Relaxed structures: F-43m AlSb(100) on I-42m Cu2CdSiTe4(001)

2 cells of AlSb(100) on 1 of Cu2CdSiTe4(001), with [001] along [100]; the film is strained by −0.7% and −0.7% in the plane and +0.9% along its normal. The learned potential PET-MAD placed the film on the substrate, for up to three pairs of terminations. DFT then relaxed up to 6 Å on each side of the interface, with the rest of the substrate held and the rest of the film rigid, and the same atoms of each slab alone.

The interface (16 Al, 4 Cd, 8 Cu, 16 Sb, 4 Si and 16 Te atoms), relaxed in r2SCAN+rVV10:
64
Lattice="6.1193 0 0 0 6.1193 0 0 0 60.48" pbc="T T F"
Cu 3.054 0.032 7.42
Te 4.938 1.543 7.428
Te 1.202 4.6 7.424
Cd 3.054 3.055 8.964
Si 6.117 0.001 9.06
Te 1.423 1.406 10.633
Te 4.691 4.713 10.628
Cu 3.06 0 11.982
Cu 0 3.06 11.982
Te 4.465 1.655 13.338
Te 1.655 4.465 13.338
Cd 0 0 14.929
Si 3.06 3.06 14.929
Te 1.655 1.655 16.52
Te 4.465 4.465 16.52
Cu 3.06 0 17.876
Cu 0 3.06 17.876
Te 4.714 1.405 19.232
Te 1.405 4.714 19.232
Si 0 0 20.823
Cd 3.06 3.06 20.823
Te 1.405 1.405 22.414
Te 4.714 4.714 22.414
Cu 3.06 0 23.77
Cu 0 3.06 23.77
Te 4.46 1.67 25.123
Te 1.661 4.444 25.124
Cd 6.116 6.113 26.658
Si 3.058 3.054 26.753
Te 1.581 1.632 28.312
Te 4.533 4.474 28.313
Cu 6.115 3.05 29.746
Al 3.054 6.11 29.974
Sb 4.712 1.562 31.208
Sb 1.4 4.535 31.209
Al 3.054 3.047 32.709
Al 6.113 6.106 32.815
Sb 1.542 1.535 34.312
Sb 4.566 4.558 34.313
Al 6.114 3.046 35.86
Al 3.054 6.106 35.86
Sb 4.584 1.517 37.415
Sb 1.524 4.576 37.415
Al 3.054 3.046 38.971
Al 6.114 6.106 38.971
Sb 1.524 1.517 40.526
Sb 4.584 4.576 40.526
Al 6.114 3.046 42.081
Al 3.054 6.106 42.081
Sb 4.584 1.517 43.636
Sb 1.524 4.576 43.636
Al 3.054 3.046 45.191
Al 6.114 6.106 45.191
Sb 1.524 1.517 46.747
Sb 4.584 4.576 46.747
Al 6.114 3.046 48.302
Al 3.054 6.106 48.302
Sb 4.613 1.543 49.862
Sb 1.502 4.545 49.85
Al 3.038 3.041 51.464
Al 6.107 6.082 51.459
Al 6.081 3.004 52.286
Sb 1.716 1.299 53.052
Sb 4.38 4.76 53.06

The strained slab of F-43m AlSb(100) alone (16 Al and 16 Sb atoms), relaxed in r2SCAN+rVV10:
32
Lattice="6.1193 0 0 0 6.1193 0 0 0 35.84" pbc="T T F"
Sb 4.802 1.738 6.913
Sb 1.293 4.348 6.913
Al 3.043 6.106 7.303
Al 3.047 3.043 8.556
Al 6.105 6.1 8.556
Sb 1.527 1.501 10.148
Sb 4.57 4.578 10.15
Al 6.107 3.037 11.698
Al 3.047 6.097 11.698
Sb 4.577 1.508 13.253
Sb 1.518 4.567 13.253
Al 3.047 3.037 14.808
Al 6.107 6.097 14.808
Sb 1.518 1.508 16.363
Sb 4.577 4.567 16.363
Al 6.107 3.037 17.919
Al 3.047 6.097 17.919
Sb 4.577 1.508 19.474
Sb 1.518 4.567 19.474
Al 3.047 3.037 21.029
Al 6.107 6.097 21.029
Sb 1.518 1.508 22.584
Sb 4.577 4.567 22.584
Al 6.107 3.037 24.139
Al 3.047 6.097 24.139
Sb 4.606 1.533 25.699
Sb 1.495 4.536 25.688
Al 3.031 3.031 27.302
Al 6.1 6.073 27.296
Al 6.074 2.994 28.124
Sb 1.709 1.29 28.89
Sb 4.373 4.75 28.898

The interface (16 Al, 4 Cd, 8 Cu, 16 Sb, 4 Si and 16 Te atoms), relaxed in r2SCAN+rVV10:
64
Lattice="6.1193 0 0 0 6.1193 0 0 0 60.48" pbc="T T F"
Cu 3.054 0.032 6.533
Te 4.938 1.543 6.54
Te 1.202 4.6 6.537
Cd 3.054 3.055 8.077
Si 6.117 0.001 8.172
Te 1.423 1.406 9.746
Te 4.691 4.713 9.741
Cu 3.06 0 11.095
Cu 0 3.06 11.095
Te 4.465 1.655 12.45
Te 1.655 4.465 12.45
Cd 0 0 14.042
Si 3.06 3.06 14.042
Te 1.655 1.655 15.633
Te 4.465 4.465 15.633
Cu 3.06 0 16.988
Cu 0 3.06 16.988
Te 4.714 1.405 18.344
Te 1.405 4.714 18.344
Si 0 0 19.936
Cd 3.06 3.06 19.936
Te 1.405 1.405 21.527
Te 4.714 4.714 21.527
Cu 3.06 0 22.883
Cu 0 3.06 22.883
Te 4.484 1.633 24.239
Te 1.654 4.468 24.23
Si 3.1 3.086 25.808
Cd 0.034 6.107 25.858
Te 4.34 4.627 27.402
Te 1.669 1.737 27.467
Cu 6.052 3.211 28.854
Sb 4.267 1.358 29.561
Al 5.378 5.067 30.284
Al 1.818 2.715 30.412
Sb 0.336 1.032 31.874
Sb 3.428 4.192 31.939
Al 4.871 2.547 33.454
Al 1.843 5.621 33.493
Sb 3.356 1.03 35.021
Sb 0.296 4.089 35.021
Al 1.826 2.56 36.576
Al 4.886 5.619 36.576
Sb 0.296 1.03 38.131
Sb 3.356 4.089 38.131
Al 4.886 2.56 39.686
Al 1.826 5.619 39.686
Sb 3.356 1.03 41.241
Sb 0.296 4.089 41.241
Al 1.826 2.56 42.797
Al 4.886 5.619 42.797
Sb 0.296 1.03 44.352
Sb 3.356 4.089 44.352
Al 4.886 2.56 45.907
Al 1.826 5.619 45.907
Sb 3.356 1.03 47.462
Sb 0.296 4.089 47.462
Al 1.836 2.542 49.003
Al 4.865 5.632 49.016
Sb 0.313 1.019 50.576
Sb 3.359 4.067 50.577
Al 5.332 2.979 51.994
Al 1.399 5.165 51.992
Sb 0.202 4.178 54.007

The strained slab of F-43m AlSb(100) alone (16 Al and 16 Sb atoms), relaxed in r2SCAN+rVV10:
32
Lattice="6.1193 0 0 0 6.1193 0 0 0 40.32" pbc="T T F"
Sb 3.196 0.897 7.396
Al 2.271 2.15 9.387
Al 4.449 6.091 9.386
Sb 0.288 1.075 10.818
Sb 3.376 4.107 10.818
Al 4.885 2.584 12.404
Al 1.802 5.621 12.378
Sb 3.347 1.041 13.938
Sb 0.287 4.101 13.938
Al 1.817 2.571 15.494
Al 4.877 5.63 15.494
Sb 0.287 1.041 17.049
Sb 3.347 4.101 17.049
Al 4.877 2.571 18.604
Al 1.817 5.63 18.604
Sb 3.347 1.041 20.159
Sb 0.287 4.101 20.159
Al 1.817 2.571 21.714
Al 4.877 5.63 21.714
Sb 0.287 1.041 23.27
Sb 3.347 4.101 23.27
Al 4.877 2.571 24.825
Al 1.817 5.63 24.825
Sb 3.347 1.041 26.38
Sb 0.287 4.101 26.38
Al 1.827 2.554 27.921
Al 4.857 5.643 27.934
Sb 0.304 1.03 29.494
Sb 3.351 4.079 29.494
Al 5.323 2.99 30.911
Al 1.39 5.177 30.91
Sb 0.193 4.189 32.925
